Relaxed crystal structures

LaAsSe4 (P-1), relaxed in rev-vdW-DF2:
{"group": "P-1", "cell": {"a": 7.017, "b": 7.085, "c": 6.993, "alpha": 86.78, "beta": 83.22, "gamma": 81.8}, "sites": [["La", "2i", 0.207, 0.2144, 0.0805], ["As", "2i", 0.2306, 0.6991, 0.2218], ["Se", "2i", 0.0548, 0.0758, 0.7254], ["Se", "2i", 0.2442, 0.6147, 0.8924], ["Se", "2i", 0.2596, 0.4298, 0.4264], ["Se", "2i", 0.5235, 0.1113, 0.7367]]}

LaPTe4 (P-1), relaxed in rev-vdW-DF2:
{"group": "P-1", "cell": {"a": 7.273, "b": 7.521, "c": 7.364, "alpha": 87.53, "beta": 82.29, "gamma": 81.3}, "sites": [["La", "2i", 0.2133, 0.2189, 0.0838], ["P", "2i", 0.2068, 0.7037, 0.2352], ["Te", "2i", 0.0801, 0.05, 0.7255], ["Te", "2i", 0.2495, 0.616, 0.8987], ["Te", "2i", 0.2519, 0.4349, 0.4489], ["Te", "2i", 0.5284, 0.122, 0.7252]]}

LaAsS4 (P21/m), relaxed in rev-vdW-DF2:
{"group": "P2_1/m", "cell": {"a": 6.777, "b": 6.569, "c": 6.968, "beta": 94.29}, "sites": [["La", "2e", 0.2174, 0.25, 0.4286], ["As", "2e", 0.7043, 0.25, 0.277], ["S", "2e", 0.4377, 0.25, 0.0916], ["S", "2e", 0.6383, 0.25, 0.5862], ["S", "4f", 0.0975, 0.0095, 0.7607]]}

YPS4 (P-1), relaxed in rev-vdW-DF2:
{"group": "P-1", "cell": {"a": 6.497, "b": 6.415, "c": 6.794, "alpha": 87.58, "beta": 86.75, "gamma": 83.75}, "sites": [["Y", "2i", 0.2112, 0.2092, 0.0681], ["P", "2i", 0.2406, 0.6978, 0.2059], ["S", "2i", 0.0197, 0.0918, 0.7373], ["S", "2i", 0.2304, 0.6187, 0.9121], ["S", "2i", 0.2592, 0.4391, 0.3855], ["S", "2i", 0.522, 0.1163, 0.7611]]}

Rb3PSe4 (I-43m), relaxed in rev-vdW-DF2:
{"group": "I-43m", "cell": {"a": 8.148}, "sites": [["Rb", "6b", 0, 0.5, 0.5], ["P", "2a", 0, 0, 0], ["Se", "8c", 0.16, 0.16, 0.16]]}
